Relaxed structures from a DFT study of the reaction SiH2Cl2(g) → SiHCl2* + H* (dissociative adsorption) at the two atoms of the upper terrace's last dimer (bare Si and bare Si) on otherwise H-covered Si(001)-2×1 with rebonded SB steps

They can include metastable forms and reference structures, such as a clean host or a free molecule. Learned potentials proposed many of the starting structures, and made any amorphous part.

A slab (Cl2H92Si205), relaxed in r2SCAN+rVV10 with the first 128 atoms held:
299
Lattice="15.3748 0 0 0 30.7495 0 0 0 27.5" pbc="T T F"
H 1.922 0.789 6
H 5.766 0.789 6
H 9.609 0.789 6
H 13.453 0.789 6
H 1.922 3.055 6
H 5.766 3.055 6
H 9.609 3.055 6
H 13.453 3.055 6
H 1.922 4.633 6
H 5.766 4.633 6
H 9.609 4.633 6
H 13.453 4.633 6
H 1.922 6.899 6
H 5.766 6.899 6
H 9.609 6.899 6
H 13.453 6.899 6
H 1.922 8.476 6
H 5.766 8.476 6
H 9.609 8.476 6
H 13.453 8.476 6
H 1.922 10.742 6
H 5.766 10.742 6
H 9.609 10.742 6
H 13.453 10.742 6
H 1.922 12.32 6
H 5.766 12.32 6
H 9.609 12.32 6
H 13.453 12.32 6
H 1.922 14.586 6
H 5.766 14.586 6
H 9.609 14.586 6
H 13.453 14.586 6
H 1.922 16.164 6
H 5.766 16.164 6
H 9.609 16.164 6
H 13.453 16.164 6
H 1.922 18.43 6
H 5.766 18.43 6
H 9.609 18.43 6
H 13.453 18.43 6
H 1.922 20.007 6
H 5.766 20.007 6
H 9.609 20.007 6
H 13.453 20.007 6
H 1.922 22.273 6
H 5.766 22.273 6
H 9.609 22.273 6
H 13.453 22.273 6
H 1.922 23.851 6
H 5.766 23.851 6
H 9.609 23.851 6
H 13.453 23.851 6
H 1.922 26.117 6
H 5.766 26.117 6
H 9.609 26.117 6
H 13.453 26.117 6
H 1.922 27.695 6
H 5.766 27.695 6
H 9.609 27.695 6
H 13.453 27.695 6
H 1.922 29.961 6
H 5.766 29.961 6
H 9.609 29.961 6
H 13.453 29.961 6
Si 1.922 1.922 6.968
Si 5.766 1.922 6.968
Si 9.609 1.922 6.968
Si 13.453 1.922 6.968
Si 1.922 5.766 6.968
Si 5.766 5.766 6.968
Si 9.609 5.766 6.968
Si 13.453 5.766 6.968
Si 1.922 9.609 6.968
Si 5.766 9.609 6.968
Si 9.609 9.609 6.968
Si 13.453 9.609 6.968
Si 1.922 13.453 6.968
Si 5.766 13.453 6.968
Si 9.609 13.453 6.968
Si 13.453 13.453 6.968
Si 1.922 17.297 6.968
Si 5.766 17.297 6.968
Si 9.609 17.297 6.968
Si 13.453 17.297 6.968
Si 1.922 21.14 6.968
Si 5.766 21.14 6.968
Si 9.609 21.14 6.968
Si 13.453 21.14 6.968
Si 1.922 24.984 6.968
Si 5.766 24.984 6.968
Si 9.609 24.984 6.968
Si 13.453 24.984 6.968
Si 1.922 28.828 6.968
Si 5.766 28.828 6.968
Si 9.609 28.828 6.968
Si 13.453 28.828 6.968
Si 0 1.922 8.327
Si 3.844 1.922 8.327
Si 7.687 1.922 8.327
Si 11.531 1.922 8.327
Si 0 5.766 8.327
Si 3.844 5.766 8.327
Si 7.687 5.766 8.327
Si 11.531 5.766 8.327
Si 0 9.609 8.327
Si 3.844 9.609 8.327
Si 7.687 9.609 8.327
Si 11.531 9.609 8.327
Si 0 13.453 8.327
Si 3.844 13.453 8.327
Si 7.687 13.453 8.327
Si 11.531 13.453 8.327
Si 0 17.297 8.327
Si 3.844 17.297 8.327
Si 7.687 17.297 8.327
Si 11.531 17.297 8.327
Si 0 21.14 8.327
Si 3.844 21.14 8.327
Si 7.687 21.14 8.327
Si 11.531 21.14 8.327
Si 0 24.984 8.327
Si 3.844 24.984 8.327
Si 7.687 24.984 8.327
Si 11.531 24.984 8.327
Si 0 28.828 8.327
Si 3.844 28.828 8.327
Si 7.687 28.828 8.327
Si 11.531 28.828 8.327
Si 0 3.843 9.63
Si 3.844 3.843 9.63
Si 7.688 3.843 9.63
Si 11.531 3.843 9.63
Si 3.86 11.526 9.617
Si 7.66 11.524 9.612
Si 11.543 11.526 9.615
Si 15.351 11.526 9.616
Si 3.863 26.911 9.615
Si 7.668 26.911 9.615
Si 11.551 26.911 9.615
Si 15.356 26.911 9.615
Si 3.874 15.38 9.674
Si 7.672 15.379 9.675
Si 11.554 15.381 9.671
Si 15.349 15.381 9.671
Si 3.875 19.22 9.71
Si 7.653 19.221 9.708
Si 11.564 19.221 9.708
Si 15.341 19.219 9.712
Si 3.869 23.057 9.669
Si 7.663 23.057 9.668
Si 11.557 23.058 9.668
Si 15.351 23.057 9.668
Si -0.001 7.716 9.792
Si 3.843 7.716 9.791
Si 7.687 7.716 9.793
Si 11.535 7.715 9.791
Si 3.846 30.719 9.794
Si 7.685 30.719 9.794
Si 11.533 30.72 9.794
Si 15.373 30.719 9.794
Si 1.922 3.843 10.944
Si 5.766 3.841 10.944
Si 9.61 3.84 10.944
Si 13.453 3.842 10.944
Si 1.918 11.496 10.869
Si 9.597 11.483 10.862
Si 1.922 26.94 10.869
Si 9.61 26.946 10.867
Si 5.762 11.573 10.961
Si 13.447 11.573 10.958
Si 1.923 15.381 10.954
Si 9.617 15.376 10.971
Si 1.921 19.219 11.007
Si 9.609 19.236 10.999
Si 1.922 23.057 10.953
Si 9.61 23.067 10.95
Si 5.765 26.859 10.957
Si 13.454 26.86 10.957
Si 5.775 15.424 11.083
Si 13.45 15.429 11.077
Si 5.766 23.012 11.073
Si 13.454 23.013 11.071
Si 9.614 7.745 11.229
Si 1.921 7.755 11.233
Si 5.762 7.768 11.238
Si 13.455 7.771 11.241
Si 5.764 19.225 11.173
Si 13.45 19.224 11.175
Si 1.922 30.679 11.233
Si 5.765 30.66 11.244
Si 9.61 30.682 11.232
Si 13.454 30.66 11.244
Si 1.921 13.393 12.161
Si 9.61 13.381 12.176
Si 1.922 25.044 12.161
Si 9.61 25.052 12.159
Si 13.454 13.466 12.338
Si 1.922 17.27 12.305
Si 9.618 17.284 12.305
Si 1.922 21.169 12.305
Si 9.611 21.182 12.3
Si 5.767 24.97 12.339
Si 13.453 24.97 12.337
Si 1.922 2.009 12.428
Si 5.765 2.002 12.426
Si 9.61 2.008 12.429
Si 13.454 2.002 12.426
Si 1.922 5.676 12.429
Si 5.765 5.68 12.426
Si 9.611 5.671 12.427
Si 13.453 5.681 12.426
Si 5.757 13.461 12.35
Si 1.921 9.845 12.523
Si 9.621 9.829 12.509
Si 1.922 28.589 12.525
Si 9.61 28.595 12.522
Si 5.755 9.862 12.554
Si 13.457 9.868 12.556
Si 5.757 17.279 12.557
Si 13.453 17.278 12.559
Si 5.767 21.17 12.559
Si 13.453 21.172 12.556
Si 5.765 28.561 12.557
Si 13.454 28.561 12.557
Si -0.001 2.637 13.642
Si 3.845 2.637 13.642
Si 7.686 2.636 13.642
Si 11.533 2.635 13.642
Si -0.001 5.048 13.642
Si 3.845 5.048 13.642
Si 7.686 5.047 13.641
Si 11.533 5.046 13.642
Si 7.733 13.049 13.571
Si 0.061 13.129 13.566
Si 3.771 13.126 13.577
Si 11.478 13.112 13.573
Si 0.063 25.305 13.567
Si 3.782 25.305 13.567
Si 7.751 25.317 13.565
Si 11.469 25.315 13.565
Si 0.024 10.63 13.735
Si 3.815 10.628 13.739
Si 7.714 10.566 13.727
Si 11.517 10.615 13.735
Si 0.024 27.804 13.736
Si 3.82 27.804 13.736
Si 7.712 27.811 13.733
Si 11.508 27.81 13.734
Si 0.114 17.184 13.804
Si 3.723 17.181 13.812
Si 11.419 17.202 13.818
Si 7.796 17.26 13.805
Si 0.116 21.259 13.804
Si 3.728 21.259 13.805
Si 7.808 21.288 13.803
Si 11.416 21.28 13.802
Si 8.607 15.089 14.477
Si 10.831 15.082 14.84
Si 0.699 15.067 14.896
Si 3.116 15.064 14.9
Si 0.712 23.372 14.901
Si 3.132 23.372 14.902
Si 8.402 23.394 14.901
Si 10.821 23.389 14.901
H 0 2.11 15.039
H 3.844 2.11 15.039
H 7.686 2.11 15.039
H 11.533 2.108 15.039
H -0.001 5.574 15.039
H 3.845 5.574 15.039
H 7.687 5.575 15.038
H 11.532 5.574 15.039
Si 0.712 19.221 14.982
Si 3.127 19.222 14.985
Si 8.419 19.275 14.996
Si 10.83 19.253 14.988
H 0.039 10.139 15.145
H 3.798 10.134 15.147
H 7.736 10.094 15.142
H 11.488 10.116 15.141
H 0.04 28.295 15.145
H 3.805 28.296 15.145
H 7.728 28.303 15.143
H 11.492 28.301 15.143
H 0.218 15.067 16.31
H 3.576 15.065 16.322
H 6.195 15.196 16.342
H 0.227 23.371 16.314
H 3.617 23.371 16.315
H 7.912 23.386 16.312
H 11.311 23.384 16.312
H 0.218 19.221 16.392
H 3.62 19.221 16.395
H 7.912 19.251 16.4
H 11.321 19.252 16.399
Cl 5.681 12.392 16.749
Si 6.389 14.197 17.41
H 7.804 14.031 17.781
Cl 5.338 14.788 19.055

A slab (Cl2H92Si205), relaxed in r2SCAN+rVV10 with the first 128 atoms held:
299
Lattice="15.3748 0 0 0 30.7495 0 0 0 27.5" pbc="T T F"
H 1.922 0.789 6
H 5.766 0.789 6
H 9.609 0.789 6
H 13.453 0.789 6
H 1.922 3.055 6
H 5.766 3.055 6
H 9.609 3.055 6
H 13.453 3.055 6
H 1.922 4.633 6
H 5.766 4.633 6
H 9.609 4.633 6
H 13.453 4.633 6
H 1.922 6.899 6
H 5.766 6.899 6
H 9.609 6.899 6
H 13.453 6.899 6
H 1.922 8.476 6
H 5.766 8.476 6
H 9.609 8.476 6
H 13.453 8.476 6
H 1.922 10.742 6
H 5.766 10.742 6
H 9.609 10.742 6
H 13.453 10.742 6
H 1.922 12.32 6
H 5.766 12.32 6
H 9.609 12.32 6
H 13.453 12.32 6
H 1.922 14.586 6
H 5.766 14.586 6
H 9.609 14.586 6
H 13.453 14.586 6
H 1.922 16.164 6
H 5.766 16.164 6
H 9.609 16.164 6
H 13.453 16.164 6
H 1.922 18.43 6
H 5.766 18.43 6
H 9.609 18.43 6
H 13.453 18.43 6
H 1.922 20.007 6
H 5.766 20.007 6
H 9.609 20.007 6
H 13.453 20.007 6
H 1.922 22.273 6
H 5.766 22.273 6
H 9.609 22.273 6
H 13.453 22.273 6
H 1.922 23.851 6
H 5.766 23.851 6
H 9.609 23.851 6
H 13.453 23.851 6
H 1.922 26.117 6
H 5.766 26.117 6
H 9.609 26.117 6
H 13.453 26.117 6
H 1.922 27.695 6
H 5.766 27.695 6
H 9.609 27.695 6
H 13.453 27.695 6
H 1.922 29.961 6
H 5.766 29.961 6
H 9.609 29.961 6
H 13.453 29.961 6
Si 1.922 1.922 6.968
Si 5.766 1.922 6.968
Si 9.609 1.922 6.968
Si 13.453 1.922 6.968
Si 1.922 5.766 6.968
Si 5.766 5.766 6.968
Si 9.609 5.766 6.968
Si 13.453 5.766 6.968
Si 1.922 9.609 6.968
Si 5.766 9.609 6.968
Si 9.609 9.609 6.968
Si 13.453 9.609 6.968
Si 1.922 13.453 6.968
Si 5.766 13.453 6.968
Si 9.609 13.453 6.968
Si 13.453 13.453 6.968
Si 1.922 17.297 6.968
Si 5.766 17.297 6.968
Si 9.609 17.297 6.968
Si 13.453 17.297 6.968
Si 1.922 21.14 6.968
Si 5.766 21.14 6.968
Si 9.609 21.14 6.968
Si 13.453 21.14 6.968
Si 1.922 24.984 6.968
Si 5.766 24.984 6.968
Si 9.609 24.984 6.968
Si 13.453 24.984 6.968
Si 1.922 28.828 6.968
Si 5.766 28.828 6.968
Si 9.609 28.828 6.968
Si 13.453 28.828 6.968
Si 0 1.922 8.327
Si 3.844 1.922 8.327
Si 7.687 1.922 8.327
Si 11.531 1.922 8.327
Si 0 5.766 8.327
Si 3.844 5.766 8.327
Si 7.687 5.766 8.327
Si 11.531 5.766 8.327
Si 0 9.609 8.327
Si 3.844 9.609 8.327
Si 7.687 9.609 8.327
Si 11.531 9.609 8.327
Si 0 13.453 8.327
Si 3.844 13.453 8.327
Si 7.687 13.453 8.327
Si 11.531 13.453 8.327
Si 0 17.297 8.327
Si 3.844 17.297 8.327
Si 7.687 17.297 8.327
Si 11.531 17.297 8.327
Si 0 21.14 8.327
Si 3.844 21.14 8.327
Si 7.687 21.14 8.327
Si 11.531 21.14 8.327
Si 0 24.984 8.327
Si 3.844 24.984 8.327
Si 7.687 24.984 8.327
Si 11.531 24.984 8.327
Si 0 28.828 8.327
Si 3.844 28.828 8.327
Si 7.687 28.828 8.327
Si 11.531 28.828 8.327
Si 0 3.843 9.63
Si 3.843 3.843 9.63
Si 7.688 3.843 9.63
Si 11.531 3.843 9.63
Si 3.862 11.526 9.615
Si 7.667 11.524 9.612
Si 11.55 11.525 9.614
Si 15.355 11.526 9.616
Si 3.863 26.911 9.615
Si 7.667 26.911 9.615
Si 11.551 26.911 9.615
Si 15.356 26.911 9.615
Si 3.872 15.381 9.674
Si 7.671 15.38 9.674
Si 11.55 15.381 9.675
Si 15.347 15.381 9.673
Si 3.875 19.219 9.712
Si 7.654 19.221 9.708
Si 11.564 19.22 9.71
Si 15.341 19.219 9.712
Si 3.868 23.057 9.669
Si 7.661 23.058 9.667
Si 11.556 23.058 9.667
Si 15.351 23.057 9.668
Si 0 7.716 9.792
Si 3.844 7.715 9.791
Si 7.686 7.716 9.792
Si 11.534 7.715 9.792
Si 3.845 30.719 9.794
Si 7.685 30.719 9.794
Si 11.533 30.72 9.794
Si 15.373 30.719 9.794
Si 1.922 3.842 10.944
Si 5.766 3.841 10.944
Si 9.609 3.839 10.944
Si 13.453 3.841 10.944
Si 1.922 11.495 10.868
Si 9.607 11.483 10.862
Si 9.608 23.069 10.947
Si 1.922 26.94 10.869
Si 9.609 26.947 10.867
Si 5.766 11.572 10.955
Si 13.452 11.574 10.958
Si 1.922 15.381 10.956
Si 9.611 15.378 10.976
Si 1.921 19.218 11.009
Si 9.608 19.233 11.002
Si 1.922 23.056 10.954
Si 5.765 26.86 10.957
Si 13.454 26.86 10.957
Si 5.774 15.429 11.08
Si 13.447 15.43 11.082
Si 5.765 23.013 11.072
Si 13.454 23.013 11.07
Si 9.611 7.745 11.23
Si 1.922 7.754 11.233
Si 5.763 7.768 11.238
Si 13.456 7.769 11.239
Si 5.766 19.225 11.173
Si 13.452 19.222 11.177
Si 1.922 30.679 11.233
Si 5.765 30.66 11.243
Si 9.609 30.682 11.232
Si 13.454 30.66 11.244
Si 1.922 13.391 12.16
Si 9.61 13.379 12.176
Si 1.922 25.044 12.161
Si 9.609 25.052 12.158
Si 5.76 13.462 12.337
Si 13.461 13.465 12.34
Si 1.919 17.269 12.309
Si 9.612 17.284 12.314
Si 1.921 21.169 12.305
Si 9.606 21.184 12.295
Si 5.766 24.971 12.338
Si 13.453 24.97 12.337
Si 1.922 2.009 12.428
Si 5.765 2.002 12.426
Si 9.609 2.008 12.429
Si 13.453 2.002 12.426
Si 1.922 5.676 12.429
Si 5.765 5.68 12.426
Si 9.61 5.67 12.427
Si 13.454 5.68 12.426
Si 1.922 9.845 12.523
Si 9.613 9.828 12.51
Si 5.758 9.863 12.55
Si 1.922 28.589 12.525
Si 9.609 28.595 12.522
Si 13.461 9.865 12.553
Si 5.761 17.282 12.559
Si 13.458 17.278 12.568
Si 5.766 21.172 12.557
Si 13.454 21.172 12.555
Si 5.764 28.561 12.557
Si 13.454 28.561 12.557
Si -0.001 2.637 13.642
Si 3.845 2.636 13.642
Si 7.686 2.636 13.642
Si 11.533 2.636 13.642
Si -0.001 5.047 13.642
Si 3.845 5.047 13.642
Si 7.686 5.047 13.641
Si 11.533 5.046 13.641
Si 0.068 13.128 13.572
Si 3.78 13.127 13.568
Si 7.734 13.069 13.563
Si 11.483 13.087 13.564
Si 0.062 25.305 13.567
Si 3.781 25.305 13.567
Si 7.75 25.318 13.565
Si 11.469 25.316 13.564
Si 0.026 10.629 13.736
Si 3.82 10.628 13.734
Si 7.706 10.582 13.727
Si 11.515 10.597 13.731
Si 0.024 27.804 13.736
Si 3.82 27.804 13.736
Si 7.711 27.812 13.733
Si 11.507 27.81 13.733
Si 0.118 17.18 13.818
Si 3.726 17.183 13.807
Si 7.795 17.246 13.816
Si 11.421 17.23 13.822
Si 0.115 21.258 13.806
Si 3.728 21.259 13.805
Si 7.805 21.289 13.801
Si 11.413 21.288 13.791
Si 8.501 15.085 14.63
Si 10.763 15.081 14.719
Si 0.721 15.061 14.905
Si 3.139 15.065 14.898
Si 0.711 23.372 14.902
Si 3.132 23.372 14.902
Si 8.401 23.395 14.9
Si 10.82 23.392 14.899
H 0 2.11 15.039
H 3.844 2.11 15.039
H 7.686 2.11 15.039
H 11.533 2.109 15.039
H -0.001 5.574 15.039
H 3.845 5.574 15.039
H 7.687 5.574 15.038
H 11.532 5.574 15.038
Si 0.715 19.222 14.989
Si 3.13 19.222 14.984
Si 8.408 19.275 14.997
Si 10.82 19.276 14.988
H 0.04 10.135 15.144
H 3.806 10.135 15.143
H 7.727 10.101 15.14
H 11.491 10.108 15.141
H 0.039 28.296 15.145
H 3.804 28.296 15.145
H 7.727 28.303 15.142
H 11.491 28.302 15.143
H 0.258 15.047 16.324
H 3.624 15.063 16.311
H 0.227 23.372 16.315
H 3.617 23.371 16.314
H 7.911 23.387 16.312
H 11.312 23.381 16.309
H 0.226 19.227 16.4
H 3.626 19.221 16.392
H 7.913 19.263 16.405
H 11.32 19.31 16.394
Cl 13.26 16.877 17.175
H 10.394 17.149 17.403
Si 11.496 16.532 18.159
H 11.335 15.08 18.337
Cl 11.586 17.413 20

A slab (Cl2H92Si205), relaxed in r2SCAN+rVV10 with the first 128 atoms held:
299
Lattice="15.3748 0 0 0 30.7495 0 0 0 27.5" pbc="T T F"
H 1.922 0.789 6
H 5.766 0.789 6
H 9.609 0.789 6
H 13.453 0.789 6
H 1.922 3.055 6
H 5.766 3.055 6
H 9.609 3.055 6
H 13.453 3.055 6
H 1.922 4.633 6
H 5.766 4.633 6
H 9.609 4.633 6
H 13.453 4.633 6
H 1.922 6.899 6
H 5.766 6.899 6
H 9.609 6.899 6
H 13.453 6.899 6
H 1.922 8.476 6
H 5.766 8.476 6
H 9.609 8.476 6
H 13.453 8.476 6
H 1.922 10.742 6
H 5.766 10.742 6
H 9.609 10.742 6
H 13.453 10.742 6
H 1.922 12.32 6
H 5.766 12.32 6
H 9.609 12.32 6
H 13.453 12.32 6
H 1.922 14.586 6
H 5.766 14.586 6
H 9.609 14.586 6
H 13.453 14.586 6
H 1.922 16.164 6
H 5.766 16.164 6
H 9.609 16.164 6
H 13.453 16.164 6
H 1.922 18.43 6
H 5.766 18.43 6
H 9.609 18.43 6
H 13.453 18.43 6
H 1.922 20.007 6
H 5.766 20.007 6
H 9.609 20.007 6
H 13.453 20.007 6
H 1.922 22.273 6
H 5.766 22.273 6
H 9.609 22.273 6
H 13.453 22.273 6
H 1.922 23.851 6
H 5.766 23.851 6
H 9.609 23.851 6
H 13.453 23.851 6
H 1.922 26.117 6
H 5.766 26.117 6
H 9.609 26.117 6
H 13.453 26.117 6
H 1.922 27.695 6
H 5.766 27.695 6
H 9.609 27.695 6
H 13.453 27.695 6
H 1.922 29.961 6
H 5.766 29.961 6
H 9.609 29.961 6
H 13.453 29.961 6
Si 1.922 1.922 6.968
Si 5.766 1.922 6.968
Si 9.609 1.922 6.968
Si 13.453 1.922 6.968
Si 1.922 5.766 6.968
Si 5.766 5.766 6.968
Si 9.609 5.766 6.968
Si 13.453 5.766 6.968
Si 1.922 9.609 6.968
Si 5.766 9.609 6.968
Si 9.609 9.609 6.968
Si 13.453 9.609 6.968
Si 1.922 13.453 6.968
Si 5.766 13.453 6.968
Si 9.609 13.453 6.968
Si 13.453 13.453 6.968
Si 1.922 17.297 6.968
Si 5.766 17.297 6.968
Si 9.609 17.297 6.968
Si 13.453 17.297 6.968
Si 1.922 21.14 6.968
Si 5.766 21.14 6.968
Si 9.609 21.14 6.968
Si 13.453 21.14 6.968
Si 1.922 24.984 6.968
Si 5.766 24.984 6.968
Si 9.609 24.984 6.968
Si 13.453 24.984 6.968
Si 1.922 28.828 6.968
Si 5.766 28.828 6.968
Si 9.609 28.828 6.968
Si 13.453 28.828 6.968
Si 0 1.922 8.327
Si 3.844 1.922 8.327
Si 7.687 1.922 8.327
Si 11.531 1.922 8.327
Si 0 5.766 8.327
Si 3.844 5.766 8.327
Si 7.687 5.766 8.327
Si 11.531 5.766 8.327
Si 0 9.609 8.327
Si 3.844 9.609 8.327
Si 7.687 9.609 8.327
Si 11.531 9.609 8.327
Si 0 13.453 8.327
Si 3.844 13.453 8.327
Si 7.687 13.453 8.327
Si 11.531 13.453 8.327
Si 0 17.297 8.327
Si 3.844 17.297 8.327
Si 7.687 17.297 8.327
Si 11.531 17.297 8.327
Si 0 21.14 8.327
Si 3.844 21.14 8.327
Si 7.687 21.14 8.327
Si 11.531 21.14 8.327
Si 0 24.984 8.327
Si 3.844 24.984 8.327
Si 7.687 24.984 8.327
Si 11.531 24.984 8.327
Si 0 28.828 8.327
Si 3.844 28.828 8.327
Si 7.687 28.828 8.327
Si 11.531 28.828 8.327
Si 0 3.843 9.63
Si 3.843 3.843 9.63
Si 7.688 3.843 9.63
Si 11.531 3.843 9.63
Si 3.861 11.526 9.616
Si 7.664 11.524 9.611
Si 11.547 11.525 9.615
Si 15.353 11.526 9.616
Si 3.863 26.911 9.615
Si 7.668 26.911 9.615
Si 11.551 26.911 9.615
Si 15.356 26.911 9.615
Si 3.873 15.38 9.674
Si 7.673 15.38 9.675
Si 11.55 15.381 9.674
Si 15.347 15.381 9.672
Si 3.875 19.219 9.711
Si 7.654 19.221 9.709
Si 11.563 19.22 9.709
Si 15.341 19.219 9.712
Si 3.868 23.057 9.668
Si 7.662 23.058 9.668
Si 11.557 23.058 9.667
Si 15.351 23.057 9.669
Si -0.001 7.716 9.792
Si 3.843 7.715 9.791
Si 7.686 7.716 9.792
Si 11.535 7.715 9.792
Si 3.845 30.719 9.794
Si 7.685 30.719 9.794
Si 11.533 30.719 9.794
Si 15.373 30.719 9.794
Si 1.922 3.843 10.944
Si 5.766 3.841 10.944
Si 9.61 3.839 10.944
Si 13.453 3.841 10.944
Si 1.92 11.496 10.869
Si 9.603 11.48 10.86
Si 9.61 23.068 10.948
Si 1.922 26.94 10.869
Si 9.61 26.947 10.867
Si 5.764 11.572 10.957
Si 13.45 11.573 10.958
Si 1.923 15.381 10.954
Si 9.612 15.377 10.977
Si 1.921 19.22 11.007
Si 9.608 19.233 11.003
Si 1.922 23.057 10.953
Si 5.765 26.86 10.957
Si 13.454 26.859 10.957
Si 5.776 15.428 11.081
Si 13.447 15.43 11.08
Si 5.765 23.014 11.071
Si 13.454 23.013 11.072
Si 9.612 7.744 11.23
Si 1.922 7.754 11.233
Si 5.762 7.767 11.237
Si 13.456 7.77 11.24
Si 5.766 19.226 11.173
Si 13.45 19.224 11.176
Si 1.922 30.679 11.233
Si 5.765 30.66 11.244
Si 9.61 30.681 11.232
Si 13.454 30.66 11.244
Si 1.921 13.392 12.161
Si 9.609 13.377 12.173
Si 1.922 25.044 12.161
Si 9.61 25.052 12.158
Si 5.759 13.462 12.341
Si 13.458 13.465 12.339
Si 1.921 17.27 12.305
Si 9.611 17.283 12.317
Si 1.922 21.169 12.305
Si 9.611 21.184 12.297
Si 5.766 24.971 12.338
Si 13.453 24.97 12.338
Si 1.922 2.009 12.428
Si 5.765 2.002 12.426
Si 9.61 2.008 12.429
Si 13.454 2.002 12.426
Si 1.922 5.676 12.429
Si 5.765 5.679 12.426
Si 9.61 5.67 12.427
Si 13.453 5.68 12.426
Si 1.921 9.845 12.523
Si 9.617 9.827 12.509
Si 5.756 9.861 12.55
Si 1.922 28.589 12.525
Si 9.61 28.595 12.522
Si 13.459 9.866 12.554
Si 5.76 17.282 12.559
Si 13.453 17.279 12.564
Si 5.767 21.172 12.556
Si 13.452 21.172 12.557
Si 5.764 28.561 12.557
Si 13.454 28.56 12.557
Si -0.001 2.637 13.642
Si 3.845 2.636 13.642
Si 7.686 2.636 13.642
Si 11.533 2.635 13.642
Si -0.001 5.047 13.642
Si 3.845 5.047 13.642
Si 7.686 5.046 13.641
Si 11.533 5.046 13.642
Si 0.064 13.129 13.57
Si 3.777 13.128 13.571
Si 7.733 13.058 13.565
Si 11.479 13.096 13.565
Si 0.063 25.305 13.567
Si 3.782 25.305 13.567
Si 7.751 25.318 13.565
Si 11.469 25.315 13.565
Si 0.025 10.629 13.736
Si 3.819 10.628 13.736
Si 7.708 10.571 13.725
Si 11.516 10.604 13.732
Si 0.024 27.804 13.736
Si 3.82 27.804 13.736
Si 7.712 27.811 13.733
Si 11.507 27.81 13.733
Si 0.117 17.183 13.808
Si 3.724 17.184 13.808
Si 11.419 17.222 13.826
Si 7.791 17.259 13.822
Si 0.115 21.259 13.804
Si 3.729 21.259 13.804
Si 7.807 21.29 13.797
Si 11.414 21.282 13.801
Si 8.553 15.087 14.544
Si 10.797 15.08 14.765
Si 0.711 15.067 14.902
Si 3.132 15.067 14.902
Si 0.712 23.373 14.901
Si 3.132 23.373 14.901
Si 8.401 23.394 14.899
Si 10.82 23.391 14.9
H 0 2.11 15.039
H 3.844 2.11 15.039
H 7.686 2.11 15.039
H 11.533 2.109 15.039
H -0.001 5.574 15.039
H 3.845 5.574 15.039
H 7.687 5.574 15.038
H 11.531 5.574 15.039
Si 0.714 19.223 14.983
Si 3.129 19.223 14.984
Si 8.409 19.286 15.003
Si 10.822 19.267 15.002
H 0.039 10.137 15.145
H 3.805 10.134 15.145
H 7.729 10.094 15.139
H 11.489 10.11 15.141
H 0.04 28.296 15.145
H 3.805 28.296 15.145
H 7.728 28.303 15.142
H 11.491 28.302 15.143
H 0.228 15.066 16.315
H 3.617 15.066 16.315
H 0.227 23.372 16.314
H 3.617 23.371 16.314
H 7.909 23.384 16.31
H 11.309 23.385 16.312
H 0.22 19.222 16.393
H 3.623 19.221 16.393
H 7.891 19.294 16.402
H 11.322 19.276 16.408
H 8.354 14.342 17.668
H 10.775 14.526 18.039
Cl 9.335 17.029 18.037
Si 9.437 15.019 18.405
Cl 9.148 14.701 20.405
